Relaxed structures from a DFT study of the bcc Mo(110) / 7.1 F atoms per nm² / bcc W(110) junction

They can include metastable forms and reference structures, such as a clean host or a free molecule. Learned potentials proposed many of the starting structures, and made any amorphous part.

The stack (F4Mo39W40), relaxed in r2SCAN under constraints:
83
Lattice="7.7401 0 0 2.58 7.2975 0 0 0 34" pbc="T T F"
Mo 3.87 0 6.5
Mo 1.29 0.912 6.5
Mo 6.45 1.824 6.5
Mo 3.87 2.737 6.5
Mo 1.29 3.649 6.5
Mo 6.45 4.561 6.5
Mo 3.87 5.473 6.5
Mo 9.03 6.385 6.5
Mo 0 0 8.722
Mo 5.16 0.912 8.722
Mo 2.58 1.824 8.722
Mo 7.74 2.737 8.722
Mo 5.16 3.649 8.722
Mo 2.58 4.561 8.722
Mo 7.74 5.473 8.722
Mo 5.16 6.385 8.722
Mo 1.29 0.91 10.911
Mo 6.449 4.56 10.898
Mo 6.466 1.81 10.957
Mo 3.857 2.726 10.959
Mo 1.297 3.627 10.953
Mo 3.875 5.476 10.961
Mo 9.045 6.388 10.959
Mo 6.443 7.292 10.964
Mo 7.8 2.646 13.099
Mo 5.007 3.487 13.069
Mo 7.944 5.562 13.072
Mo 0.018 0.026 13.237
Mo 5.142 0.909 13.242
Mo 2.546 1.817 13.236
Mo 2.584 4.573 13.25
Mo 5.072 6.504 13.154
F 6.136 5.002 14.016
F 7.259 3.409 14.918
Mo 3.752 0.107 15.58
Mo 1.299 0.893 15.598
Mo 6.436 1.637 15.642
Mo 3.802 2.688 15.601
Mo 1.465 3.598 15.638
Mo 3.803 5.615 15.58
Mo 9.092 6.43 15.6
F 5.326 4.078 15.893
F 7.276 5.455 15.895
W 5.161 0.901 17.877
W 2.594 1.828 17.889
W 7.768 2.689 17.935
W 5.207 3.652 17.945
W 2.584 4.552 17.877
W 7.713 5.424 17.946
W 5.123 6.43 17.935
W 10.304 7.279 17.89
W 1.291 0.9 20.146
W 6.45 1.809 20.145
W 3.873 2.729 20.142
W 1.296 3.637 20.146
W 3.865 5.465 20.146
W 9.027 6.374 20.143
W 6.451 7.294 20.145
W 6.45 4.551 20.156
W 5.161 0.901 22.388
W 2.578 1.812 22.388
W 7.739 2.727 22.388
W 5.159 3.638 22.391
W 2.58 4.55 22.389
W 7.74 5.463 22.391
W 5.161 6.373 22.388
W 2.582 7.288 22.388
W 1.29 0.9 24.638
W 6.45 1.812 24.638
W 3.87 2.724 24.638
W 1.29 3.636 24.638
W 6.45 4.548 24.638
W 3.87 5.461 24.638
W 9.03 6.373 24.638
W 6.45 7.285 24.638
W 5.16 0.9 26.884
W 2.58 1.812 26.884
W 7.74 2.724 26.884
W 5.16 3.636 26.884
W 2.58 4.548 26.884
W 7.74 5.461 26.884
W 5.16 6.373 26.884
W 2.58 7.285 26.884

The stack (F4Mo39W40), relaxed in r2SCAN under constraints:
83
Lattice="7.7401 0 0 2.58 7.2975 0 0 0 34" pbc="T T F"
Mo 3.87 0 6.5
Mo 1.29 0.912 6.5
Mo 6.45 1.824 6.5
Mo 3.87 2.737 6.5
Mo 1.29 3.649 6.5
Mo 6.45 4.561 6.5
Mo 3.87 5.473 6.5
Mo 9.03 6.385 6.5
Mo 0 0 8.722
Mo 5.16 0.912 8.722
Mo 2.58 1.824 8.722
Mo 7.74 2.737 8.722
Mo 5.16 3.649 8.722
Mo 2.58 4.561 8.722
Mo 7.74 5.473 8.722
Mo 5.16 6.385 8.722
Mo 6.449 1.824 10.902
Mo 3.869 5.473 10.937
Mo 3.872 0.005 10.962
Mo 1.276 0.93 10.953
Mo 3.882 2.719 10.953
Mo 9.026 3.644 10.963
Mo 6.451 4.549 10.952
Mo 9.027 6.397 10.953
Mo 7.673 0.116 13.098
Mo 5.222 3.533 13.097
Mo 2.49 4.444 13.064
Mo 5.246 6.502 13.064
Mo 5.182 0.902 13.228
Mo 2.577 1.824 13.231
Mo 7.713 2.747 13.228
Mo 7.737 5.473 13.222
F 4.839 4.94 14.501
F 2.889 6.007 14.503
Mo 1.191 1.084 15.546
Mo 3.957 2.567 15.542
Mo 3.927 0.057 15.586
Mo 6.444 1.825 15.567
Mo 8.963 3.594 15.586
Mo 6.551 4.461 15.666
Mo 8.918 6.487 15.668
F 3.093 4.471 15.961
F 4.637 6.476 15.958
W 7.697 0.044 17.927
W 5.133 0.909 17.894
W 2.572 1.826 17.892
W 7.751 2.743 17.894
W 5.187 3.608 17.926
W 7.732 5.475 17.855
W 2.584 4.614 17.969
W 5.139 6.336 17.969
W 6.441 1.826 20.148
W 9.02 3.654 20.146
W 6.447 4.558 20.15
W 9.014 6.392 20.15
W 6.441 7.296 20.146
W 1.278 0.92 20.15
W 3.863 2.732 20.15
W 3.861 5.475 20.163
W 7.73 0.001 22.393
W 5.15 0.918 22.394
W 2.57 1.827 22.394
W 7.729 2.735 22.394
W 5.149 3.652 22.393
W 2.569 4.562 22.397
W 7.73 5.475 22.392
W 5.151 6.388 22.397
W 3.859 0.002 24.644
W 1.279 0.915 24.644
W 6.439 1.827 24.644
W 3.859 2.739 24.644
W 9.019 3.651 24.644
W 6.439 4.563 24.644
W 3.859 5.476 24.644
W 9.019 6.388 24.644
W 7.729 0.002 26.89
W 5.149 0.915 26.89
W 2.569 1.827 26.89
W 7.729 2.739 26.89
W 5.149 3.651 26.89
W 2.569 4.563 26.89
W 7.729 5.476 26.89
W 5.149 6.388 26.89

The stack (F4Mo38W40), relaxed in r2SCAN under constraints:
82
Lattice="7.7401 0 0 2.58 7.2975 0 0 0 34" pbc="T T F"
Mo 3.87 0 6.5
Mo 1.29 0.912 6.5
Mo 6.45 1.824 6.5
Mo 3.87 2.737 6.5
Mo 1.29 3.649 6.5
Mo 6.45 4.561 6.5
Mo 3.87 5.473 6.5
Mo 9.03 6.385 6.5
Mo 0 0 8.722
Mo 5.16 0.912 8.722
Mo 2.58 1.824 8.722
Mo 7.74 2.737 8.722
Mo 5.16 3.649 8.722
Mo 2.58 4.561 8.722
Mo 7.74 5.473 8.722
Mo 5.16 6.385 8.722
Mo 6.426 1.815 10.942
Mo 1.293 3.653 10.928
Mo 6.445 4.557 10.928
Mo 9.052 6.396 10.943
Mo 1.285 0.914 10.958
Mo 3.853 2.727 10.952
Mo 3.884 5.483 10.951
Mo 6.453 7.296 10.958
Mo 0.014 0.015 13.132
Mo 5.142 0.898 13.132
Mo 2.535 1.835 13.123
Mo 7.712 2.766 13.127
Mo 7.763 5.444 13.127
Mo 5.2 6.376 13.122
Mo 5.158 3.668 13.161
Mo 2.576 4.543 13.161
F 0.281 0.361 15.384
F 4.869 0.552 15.384
F 2.332 1.6 15.426
Mo 6.515 2.051 15.438
Mo 3.966 2.891 15.431
Mo 8.937 3.658 15.437
Mo 6.533 4.553 15.436
Mo 3.764 5.32 15.431
Mo 8.956 6.161 15.438
F 5.397 6.611 15.424
W 0.008 0.014 17.72
W 5.136 0.899 17.72
W 2.543 1.824 17.725
W 7.717 2.753 17.73
W 5.152 3.66 17.7
W 2.572 4.55 17.7
W 7.747 5.458 17.73
W 5.181 6.386 17.726
W 1.278 0.915 19.929
W 6.423 1.82 19.937
W 3.851 2.735 19.932
W 3.872 5.475 19.932
W 9.04 6.39 19.938
W 6.445 7.295 19.93
W 9.023 3.652 19.952
W 6.44 4.559 19.952
W 7.732 0.002 22.181
W 5.151 0.912 22.181
W 2.572 1.822 22.182
W 7.734 2.736 22.185
W 5.151 3.65 22.183
W 2.571 4.561 22.183
W 7.728 5.476 22.185
W 5.15 6.389 22.182
W 3.861 0.001 24.432
W 1.281 0.913 24.432
W 6.441 1.826 24.432
W 3.861 2.738 24.432
W 9.021 3.65 24.432
W 6.441 4.562 24.432
W 3.861 5.474 24.432
W 9.021 6.387 24.432
W 7.731 0.001 26.678
W 5.151 0.913 26.678
W 2.571 1.826 26.678
W 7.731 2.738 26.678
W 5.151 3.65 26.678
W 2.571 4.562 26.678
W 7.731 5.474 26.678
W 5.151 6.387 26.678

The stack (F4Mo38W40), relaxed in r2SCAN under constraints:
82
Lattice="7.7401 0 0 2.58 7.2975 0 0 0 34" pbc="T T F"
Mo 3.87 0 6.5
Mo 1.29 0.912 6.5
Mo 6.45 1.824 6.5
Mo 3.87 2.737 6.5
Mo 1.29 3.649 6.5
Mo 6.45 4.561 6.5
Mo 3.87 5.473 6.5
Mo 9.03 6.385 6.5
Mo 0 0 8.722
Mo 5.16 0.912 8.722
Mo 2.58 1.824 8.722
Mo 7.74 2.737 8.722
Mo 5.16 3.649 8.722
Mo 2.58 4.561 8.722
Mo 7.74 5.473 8.722
Mo 5.16 6.385 8.722
Mo 3.851 0.034 10.913
Mo 1.295 0.892 10.931
Mo 1.301 3.625 10.937
Mo 3.873 5.474 10.949
Mo 6.463 1.816 10.959
Mo 3.899 2.738 10.962
Mo 6.45 4.563 10.951
Mo 9.013 6.361 10.969
Mo 7.695 5.541 13.021
Mo 7.77 2.643 13.091
Mo 0.011 0.009 13.204
Mo 5.166 0.874 13.199
Mo 2.63 1.789 13.204
Mo 5.166 3.655 13.152
Mo 2.726 4.55 13.193
Mo 5.161 6.405 13.154
F 8.697 4.24 14.287
Mo 1.367 0.9 15.48
Mo 6.324 1.619 15.495
Mo 3.81 2.603 15.467
F 5.506 3.969 15.518
Mo 3.88 5.554 15.523
Mo 9.122 6.451 15.513
Mo 6.298 7.276 15.489
F 7.365 5.324 15.747
F 7.93 2.876 15.775
W 2.575 4.557 17.747
W 5.142 0.907 17.766
W 2.598 1.843 17.757
W 7.757 2.726 17.84
W 5.163 3.675 17.786
W 7.712 5.474 17.813
W 5.117 6.416 17.809
W 10.306 7.294 17.759
W 3.855 0.004 20.023
W 1.279 0.917 20.027
W 6.441 1.82 20.017
W 3.871 2.742 20.009
W 9.022 3.649 20.015
W 6.434 4.564 20.014
W 3.847 5.473 20.009
W 9.014 6.389 20.022
W 7.733 0.003 22.257
W 5.15 0.914 22.264
W 2.568 1.827 22.259
W 7.731 2.743 22.262
W 5.15 3.65 22.256
W 2.574 4.563 22.26
W 7.732 5.473 22.262
W 5.154 6.385 22.262
W 3.862 -0.001 24.511
W 1.282 0.911 24.511
W 6.442 1.824 24.511
W 3.862 2.736 24.511
W 9.022 3.648 24.511
W 6.442 4.56 24.511
W 3.862 5.472 24.511
W 9.022 6.385 24.511
W 7.732 -0.001 26.757
W 5.152 0.911 26.757
W 2.572 1.824 26.757
W 7.732 2.736 26.757
W 5.152 3.648 26.757
W 2.572 4.56 26.757
W 7.732 5.472 26.757
W 5.152 6.385 26.757

The stack (F4Mo39W40), relaxed in r2SCAN under constraints:
83
Lattice="7.7401 0 0 2.58 7.2975 0 0 0 34" pbc="T T F"
Mo 3.87 0 6.5
Mo 1.29 0.912 6.5
Mo 6.45 1.824 6.5
Mo 3.87 2.737 6.5
Mo 1.29 3.649 6.5
Mo 6.45 4.561 6.5
Mo 3.87 5.473 6.5
Mo 9.03 6.385 6.5
Mo 0 0 8.722
Mo 5.16 0.912 8.722
Mo 2.58 1.824 8.722
Mo 7.74 2.737 8.722
Mo 5.16 3.649 8.722
Mo 2.58 4.561 8.722
Mo 7.74 5.473 8.722
Mo 5.16 6.385 8.722
Mo 1.264 0.938 10.929
Mo 6.465 1.808 10.926
Mo 3.876 5.485 10.943
Mo 9.006 6.402 10.929
Mo 3.874 2.733 10.958
Mo 1.295 3.648 10.963
Mo 6.45 4.547 10.959
Mo 6.457 7.289 10.957
Mo 5.251 3.525 13.101
Mo 2.471 4.635 13.074
Mo 5.11 6.488 13.052
Mo 7.708 0.04 13.172
Mo 5.155 0.916 13.213
Mo 2.574 1.77 13.218
Mo 7.726 2.753 13.212
Mo 7.784 5.451 13.222
F 3.895 4.175 14.514
F 5.269 5.783 14.992
Mo 1.254 1.032 15.365
Mo 8.972 6.456 15.423
Mo 6.499 1.756 15.576
Mo 8.97 3.533 15.584
Mo 6.609 7.274 15.612
Mo 4.014 2.502 15.765
Mo 6.6 4.368 15.752
F 2.634 4.984 16.037
F 3.959 6.581 16.51
W 5.27 0.776 17.927
W 2.692 1.727 17.917
W 7.851 2.6 17.916
W 7.824 5.356 17.921
W 5.282 3.5 17.951
W 2.698 4.378 18.036
W 5.322 6.215 18.032
W 2.638 7.247 17.99
W 1.386 0.793 20.184
W 6.544 1.705 20.203
W 3.979 2.6 20.202
W 1.384 3.525 20.194
W 6.564 4.428 20.203
W 3.971 5.337 20.198
W 9.13 6.271 20.19
W 6.552 7.175 20.193
W 5.26 0.791 22.441
W 2.676 1.702 22.439
W 7.835 2.612 22.441
W 5.256 3.529 22.444
W 2.675 4.439 22.438
W 7.836 5.352 22.441
W 5.257 6.265 22.439
W 2.679 7.175 22.435
W 1.384 0.793 24.69
W 6.544 1.705 24.69
W 3.964 2.617 24.69
W 1.384 3.53 24.69
W 6.544 4.442 24.69
W 3.964 5.354 24.69
W 9.124 6.266 24.69
W 6.544 7.178 24.69
W 5.254 0.793 26.936
W 2.674 1.705 26.936
W 7.834 2.617 26.936
W 5.254 3.53 26.936
W 2.674 4.442 26.936
W 7.834 5.354 26.936
W 5.254 6.266 26.936
W 2.674 7.178 26.936

The stack (F4Mo38W40), relaxed in r2SCAN under constraints:
82
Lattice="7.7401 0 0 2.58 7.2975 0 0 0 34" pbc="T T F"
Mo 3.87 0 6.5
Mo 1.29 0.912 6.5
Mo 6.45 1.824 6.5
Mo 3.87 2.737 6.5
Mo 1.29 3.649 6.5
Mo 6.45 4.561 6.5
Mo 3.87 5.473 6.5
Mo 9.03 6.385 6.5
Mo 0 0 8.722
Mo 5.16 0.912 8.722
Mo 2.58 1.824 8.722
Mo 7.74 2.737 8.722
Mo 5.16 3.649 8.722
Mo 2.58 4.561 8.722
Mo 7.74 5.473 8.722
Mo 5.16 6.385 8.722
Mo 3.85 0.024 10.926
Mo 1.291 0.908 10.947
Mo 3.892 2.701 10.91
Mo 1.301 3.647 10.949
Mo 9.005 6.392 10.947
Mo 6.443 1.825 10.953
Mo 6.453 4.571 10.972
Mo 3.861 5.467 10.973
Mo 2.709 4.516 13.021
Mo 7.763 2.617 13.15
Mo 7.621 5.509 13.083
Mo 0.042 0.121 13.194
Mo 5.13 0.965 13.205
Mo 2.582 1.806 13.2
Mo 5.116 3.651 13.222
Mo 5.19 6.394 13.234
F 9.468 5.877 14.262
F 8.083 4.063 14.568
Mo 3.874 0.145 15.497
Mo 1.248 0.925 15.542
Mo 3.773 2.667 15.5
Mo 3.943 5.561 15.541
Mo 6.375 1.811 15.55
Mo 6.283 4.543 15.626
F 2.29 4.288 15.792
F 7.908 5.867 15.876
W 7.677 0.019 17.779
W 5.122 0.965 17.802
W 2.504 1.805 17.797
W 7.693 2.744 17.787
W 5.098 3.659 17.789
W 2.52 4.562 17.845
W 5.098 6.402 17.782
W 7.69 5.491 17.884
W 1.23 0.916 20.037
W 6.396 1.846 20.039
W 8.974 3.658 20.046
W 8.974 6.403 20.047
W 3.816 0.017 20.052
W 3.803 2.745 20.05
W 6.385 4.577 20.061
W 3.814 5.481 20.051
W 7.685 0.018 22.287
W 5.101 0.924 22.289
W 2.522 1.842 22.288
W 7.68 2.748 22.286
W 5.1 3.661 22.289
W 2.518 4.576 22.29
W 7.686 5.488 22.292
W 5.102 6.402 22.289
W 3.811 0.016 24.539
W 1.231 0.928 24.539
W 6.391 1.84 24.539
W 3.811 2.752 24.539
W 8.971 3.664 24.539
W 6.391 4.576 24.539
W 3.811 5.489 24.539
W 8.971 6.401 24.539
W 7.681 0.016 26.785
W 5.101 0.928 26.785
W 2.521 1.84 26.785
W 7.681 2.752 26.785
W 5.101 3.664 26.785
W 2.521 4.576 26.785
W 7.681 5.489 26.785
W 5.101 6.401 26.785

The stack (F4Mo39W40), relaxed in r2SCAN under constraints:
83
Lattice="7.7401 0 0 2.58 7.2975 0 0 0 34" pbc="T T F"
Mo 3.87 0 6.5
Mo 1.29 0.912 6.5
Mo 6.45 1.824 6.5
Mo 3.87 2.737 6.5
Mo 1.29 3.649 6.5
Mo 6.45 4.561 6.5
Mo 3.87 5.473 6.5
Mo 9.03 6.385 6.5
Mo 0 0 8.722
Mo 5.16 0.912 8.722
Mo 2.58 1.824 8.722
Mo 7.74 2.737 8.722
Mo 5.16 3.649 8.722
Mo 2.58 4.561 8.722
Mo 7.74 5.473 8.722
Mo 5.16 6.385 8.722
Mo 1.274 0.919 10.95
Mo 6.441 1.839 10.923
Mo 6.481 4.514 10.915
Mo 3.874 5.48 10.939
Mo 3.876 0.001 10.972
Mo 3.88 2.733 10.965
Mo 9.016 3.651 10.974
Mo 9.02 6.395 10.959
Mo 5.39 6.319 12.972
Mo 7.504 0.032 13.105
Mo 2.546 4.446 13.104
Mo 2.643 1.969 13.216
Mo 5.232 3.596 13.151
Mo 5.159 0.96 13.29
Mo 7.701 2.775 13.251
Mo 7.72 5.488 13.262
F 1.619 0.278 14.078
F 2.784 5.915 14.609
F 4.568 4.599 14.845
Mo 6.457 1.946 15.642
Mo 3.991 0.156 15.682
Mo 3.833 2.776 15.696
Mo 8.98 3.701 15.676
Mo 6.545 4.585 15.688
Mo 8.949 6.56 15.793
Mo 1.151 1.182 15.899
F 4.721 6.524 15.953
W 2.533 4.668 17.947
W 7.686 5.567 17.932
W 7.648 0.127 18.002
W 5.087 1.022 17.95
W 2.525 1.948 17.957
W 7.67 2.872 18.001
W 5.099 3.735 17.967
W 5.091 6.448 18.021
W 3.811 0.112 20.206
W 1.232 1.033 20.224
W 6.395 1.945 20.217
W 3.818 2.85 20.215
W 8.98 3.767 20.199
W 6.393 4.678 20.218
W 3.813 5.59 20.214
W 8.964 6.502 20.217
W 7.681 0.115 22.461
W 5.1 1.029 22.461
W 2.521 1.941 22.457
W 7.679 2.852 22.458
W 5.1 3.767 22.456
W 2.518 4.677 22.458
W 7.681 5.588 22.455
W 5.098 6.501 22.457
W 3.811 0.119 24.707
W 1.231 1.031 24.707
W 6.391 1.943 24.707
W 3.811 2.856 24.707
W 8.971 3.768 24.707
W 6.391 4.68 24.707
W 3.811 5.592 24.707
W 8.971 6.504 24.707
W 7.681 0.119 26.953
W 5.101 1.031 26.953
W 2.521 1.943 26.953
W 7.681 2.856 26.953
W 5.101 3.768 26.953
W 2.521 4.68 26.953
W 7.681 5.592 26.953
W 5.101 6.504 26.953

The stack (F4Mo38W40), relaxed in r2SCAN under constraints:
82
Lattice="7.7401 0 0 2.58 7.2975 0 0 0 34" pbc="T T F"
Mo 3.87 0 6.5
Mo 1.29 0.912 6.5
Mo 6.45 1.824 6.5
Mo 3.87 2.737 6.5
Mo 1.29 3.649 6.5
Mo 6.45 4.561 6.5
Mo 3.87 5.473 6.5
Mo 9.03 6.385 6.5
Mo 0 0 8.722
Mo 5.16 0.912 8.722
Mo 2.58 1.824 8.722
Mo 7.74 2.737 8.722
Mo 5.16 3.649 8.722
Mo 2.58 4.561 8.722
Mo 7.74 5.473 8.722
Mo 5.16 6.385 8.722
Mo 3.848 0.019 10.926
Mo 6.443 1.823 10.944
Mo 3.887 2.709 10.916
Mo 9.007 6.386 10.941
Mo 1.29 0.915 10.955
Mo 1.299 3.648 10.956
Mo 6.451 4.565 10.962
Mo 3.861 5.467 10.979
Mo 2.707 4.5 13.083
Mo 7.617 5.476 13.079
Mo 0.067 0.14 13.201
Mo 5.129 0.96 13.182
Mo 2.6 1.839 13.197
Mo 7.745 2.643 13.176
Mo 5.143 3.637 13.201
Mo 5.194 6.385 13.222
F 9.387 5.923 14.182
F 8.239 4.053 14.632
Mo 4.012 5.475 15.431
Mo 3.806 0.151 15.47
Mo 1.254 0.991 15.484
Mo 6.348 1.795 15.529
Mo 3.782 2.692 15.479
Mo 6.317 4.455 15.598
F 7.761 5.892 15.856
F 2.113 5.699 16.309
W 7.656 0.025 17.746
W 5.071 0.944 17.789
W 2.482 1.83 17.758
W 7.654 2.699 17.774
W 5.068 3.638 17.757
W 5.086 6.398 17.768
W 2.543 4.472 17.879
W 7.628 5.449 17.907
W 1.203 0.881 20.018
W 6.367 1.804 20.021
W 8.946 3.614 20.039
W 6.355 4.538 20.044
W 3.777 5.438 20.017
W 8.938 6.371 20.029
W 6.355 7.28 20.041
W 3.784 2.691 20.054
W 5.074 0.879 22.28
W 2.492 1.797 22.275
W 7.65 2.706 22.275
W 5.068 3.618 22.275
W 2.489 4.534 22.275
W 7.654 5.445 22.279
W 5.073 6.359 22.28
W 10.236 7.27 22.268
W 1.201 0.881 24.526
W 6.361 1.793 24.526
W 3.781 2.705 24.526
W 8.941 3.618 24.526
W 6.361 4.53 24.526
W 3.781 5.442 24.526
W 8.941 6.354 24.526
W 6.361 7.266 24.526
W 5.071 0.881 26.772
W 2.491 1.793 26.772
W 7.651 2.705 26.772
W 5.071 3.618 26.772
W 2.491 4.53 26.772
W 7.651 5.442 26.772
W 5.071 6.354 26.772
W 10.231 7.266 26.772

The stack (F4Mo39W39), relaxed in r2SCAN under constraints:
82
Lattice="7.7401 0 0 2.58 7.2975 0 0 0 34" pbc="T T F"
Mo 3.87 0 6.5
Mo 1.29 0.912 6.5
Mo 6.45 1.824 6.5
Mo 3.87 2.737 6.5
Mo 1.29 3.649 6.5
Mo 6.45 4.561 6.5
Mo 3.87 5.473 6.5
Mo 9.03 6.385 6.5
Mo 0 0 8.722
Mo 5.16 0.912 8.722
Mo 2.58 1.824 8.722
Mo 7.74 2.737 8.722
Mo 5.16 3.649 8.722
Mo 2.58 4.561 8.722
Mo 7.74 5.473 8.722
Mo 5.16 6.385 8.722
Mo 3.882 0.014 10.947
Mo 1.268 0.929 10.935
Mo 3.859 2.755 10.924
Mo 1.303 3.652 10.936
Mo 3.872 5.476 10.945
Mo 9.022 6.382 10.95
Mo 6.454 1.821 10.956
Mo 6.455 4.565 10.966
Mo 5.136 0.972 13.08
Mo 7.776 5.398 13.144
Mo 5.058 6.449 13.094
Mo 2.574 1.865 13.161
Mo 7.735 2.742 13.226
Mo 5.159 3.614 13.195
Mo 2.561 4.58 13.162
Mo 2.611 7.291 13.19
F 6.42 6.156 14.62
F 5.205 0.432 15.161
Mo 1.315 0.945 15.372
Mo 3.893 2.874 15.369
Mo 6.683 1.807 15.493
Mo 1.417 3.619 15.485
Mo 3.894 5.367 15.46
Mo 9.204 6.227 15.623
Mo 6.613 4.399 15.693
F 3.168 0.303 16.352
F 4.803 1.724 16.974
W 2.654 1.737 17.839
W 7.917 2.646 17.807
W 5.296 3.582 17.847
W 2.702 4.461 17.811
W 7.891 5.377 17.824
W 5.262 6.21 17.828
W 2.669 7.211 17.754
W 1.404 0.836 20.013
W 6.555 1.744 20.008
W 6.564 4.473 20.037
W 3.975 5.392 20.046
W 9.137 6.327 20.019
W 6.571 7.213 20.003
W 3.979 2.645 20.061
W 1.404 3.578 20.054
W 5.269 0.833 22.269
W 2.684 1.743 22.272
W 7.842 2.655 22.265
W 5.269 3.575 22.28
W 2.684 4.489 22.275
W 7.849 5.396 22.279
W 5.272 6.314 22.26
W 2.687 7.22 22.274
W 1.398 0.836 24.521
W 6.558 1.748 24.521
W 3.978 2.66 24.521
W 1.398 3.572 24.521
W 6.558 4.485 24.521
W 3.978 5.397 24.521
W 9.138 6.309 24.521
W 6.558 7.221 24.521
W 5.268 0.836 26.767
W 2.688 1.748 26.767
W 7.848 2.66 26.767
W 5.268 3.572 26.767
W 2.688 4.485 26.767
W 7.848 5.397 26.767
W 5.268 6.309 26.767
W 2.688 7.221 26.767

The stack (F4Mo39W40), relaxed in r2SCAN under constraints:
83
Lattice="7.7401 0 0 2.58 7.2975 0 0 0 34" pbc="T T F"
Mo 3.87 0 6.5
Mo 1.29 0.912 6.5
Mo 6.45 1.824 6.5
Mo 3.87 2.737 6.5
Mo 1.29 3.649 6.5
Mo 6.45 4.561 6.5
Mo 3.87 5.473 6.5
Mo 9.03 6.385 6.5
Mo 0 0 8.722
Mo 5.16 0.912 8.722
Mo 2.58 1.824 8.722
Mo 7.74 2.737 8.722
Mo 5.16 3.649 8.722
Mo 2.58 4.561 8.722
Mo 7.74 5.473 8.722
Mo 5.16 6.385 8.722
Mo 6.45 1.824 10.946
Mo 6.454 4.531 10.935
Mo 9.027 6.415 10.935
Mo 3.833 0.027 10.97
Mo 1.268 0.939 10.958
Mo 3.892 2.71 10.958
Mo 1.328 3.621 10.97
Mo 3.87 5.473 10.963
Mo 7.741 5.473 12.878
Mo 2.581 4.446 13.005
Mo 5.16 6.5 13.005
Mo 7.711 0.118 13.194
Mo 5.19 3.53 13.193
Mo 5.185 1.007 13.293
Mo 7.716 2.641 13.293
Mo 2.58 1.824 13.363
F 8.944 5.062 14.576
F 6.538 5.884 14.576
F 4.62 4.624 14.916
F 3.119 6.324 14.918
Mo 1.312 0.936 15.809
Mo 6.449 1.824 15.759
Mo 3.848 2.712 15.809
Mo 3.879 0.181 15.939
Mo 1.28 3.468 15.939
Mo 6.422 4.37 16.047
Mo 9.057 6.576 16.048
W 0.007 0.004 18.125
W 5.145 0.946 18.126
W 2.579 1.824 18.11
W 7.754 2.702 18.126
W 5.152 3.644 18.125
W 2.582 4.544 18.095
W 7.74 5.473 18.065
W 5.157 6.401 18.095
W 1.293 3.656 20.34
W 3.87 5.473 20.348
W 6.446 7.29 20.341
W 1.294 0.916 20.37
W 6.45 1.824 20.361
W 3.865 2.733 20.37
W 6.454 4.555 20.357
W 9.025 6.391 20.357
W 5.16 0.911 22.601
W 2.58 1.824 22.593
W 7.739 2.738 22.601
W 5.159 3.652 22.601
W 2.581 4.564 22.596
W 7.74 5.473 22.595
W 5.158 6.382 22.596
W 2.58 7.295 22.601
W 3.869 0.001 24.848
W 1.289 0.913 24.848
W 6.449 1.825 24.848
W 3.869 2.737 24.848
W 9.029 3.649 24.848
W 6.449 4.561 24.848
W 3.869 5.474 24.848
W 9.029 6.386 24.848
W 7.739 0.001 27.094
W 5.159 0.913 27.094
W 2.579 1.825 27.094
W 7.739 2.737 27.094
W 5.159 3.649 27.094
W 2.579 4.561 27.094
W 7.739 5.474 27.094
W 5.159 6.386 27.094

The stack (F4Mo37W40), relaxed in r2SCAN under constraints:
81
Lattice="7.7401 0 0 2.58 7.2975 0 0 0 34" pbc="T T F"
Mo 3.87 0 6.5
Mo 1.29 0.912 6.5
Mo 6.45 1.824 6.5
Mo 3.87 2.737 6.5
Mo 1.29 3.649 6.5
Mo 6.45 4.561 6.5
Mo 3.87 5.473 6.5
Mo 9.03 6.385 6.5
Mo 0 0 8.722
Mo 5.16 0.912 8.722
Mo 2.58 1.824 8.722
Mo 7.74 2.737 8.722
Mo 5.16 3.649 8.722
Mo 2.58 4.561 8.722
Mo 7.74 5.473 8.722
Mo 5.16 6.385 8.722
Mo 6.443 1.809 10.931
Mo 1.29 3.632 10.943
Mo 3.862 5.49 10.933
Mo 9.03 6.372 10.933
Mo 3.863 0.005 10.957
Mo 1.3 0.919 10.954
Mo 3.886 2.754 10.966
Mo 6.446 4.554 10.959
Mo 5.177 0.849 13.102
Mo 7.744 2.695 13.136
Mo 5.184 3.703 13.076
Mo 7.725 5.438 13.138
Mo 5.134 6.408 13.1
Mo 7.72 0.01 13.157
Mo 2.615 1.895 13.23
Mo 2.538 4.543 13.176
F 4.147 1.44 14.84
F 5.446 6.592 15.342
Mo 1.228 0.967 15.424
Mo 6.417 1.851 15.424
Mo 8.957 3.572 15.412
F 5.209 3.701 15.358
F 7.337 5.233 15.387
Mo 3.644 5.442 15.392
Mo 9.094 6.44 15.394
W 2.542 1.857 17.633
W 7.679 2.714 17.647
W 5.107 3.635 17.644
W 2.517 4.538 17.615
W 7.668 5.448 17.633
W 5.121 6.423 17.647
W 10.268 7.292 17.629
W 5.106 0.892 17.671
W 6.39 4.55 19.845
W 1.239 0.909 19.86
W 6.385 1.809 19.862
W 3.818 2.746 19.862
W 8.971 3.646 19.872
W 3.818 5.48 19.857
W 8.975 6.368 19.864
W 6.392 7.29 19.859
W 5.103 0.908 22.106
W 2.522 1.817 22.103
W 7.684 2.735 22.103
W 5.102 3.644 22.101
W 2.525 4.556 22.108
W 7.681 5.469 22.104
W 5.106 6.38 22.101
W 10.264 7.294 22.105
W 1.233 0.907 24.353
W 6.393 1.82 24.353
W 3.813 2.732 24.353
W 8.973 3.644 24.353
W 6.393 4.556 24.353
W 3.813 5.468 24.353
W 8.973 6.38 24.353
W 6.393 7.293 24.353
W 5.103 0.907 26.599
W 2.523 1.82 26.599
W 7.683 2.732 26.599
W 5.103 3.644 26.599
W 2.523 4.556 26.599
W 7.683 5.468 26.599
W 5.103 6.38 26.599
W 10.263 7.293 26.599
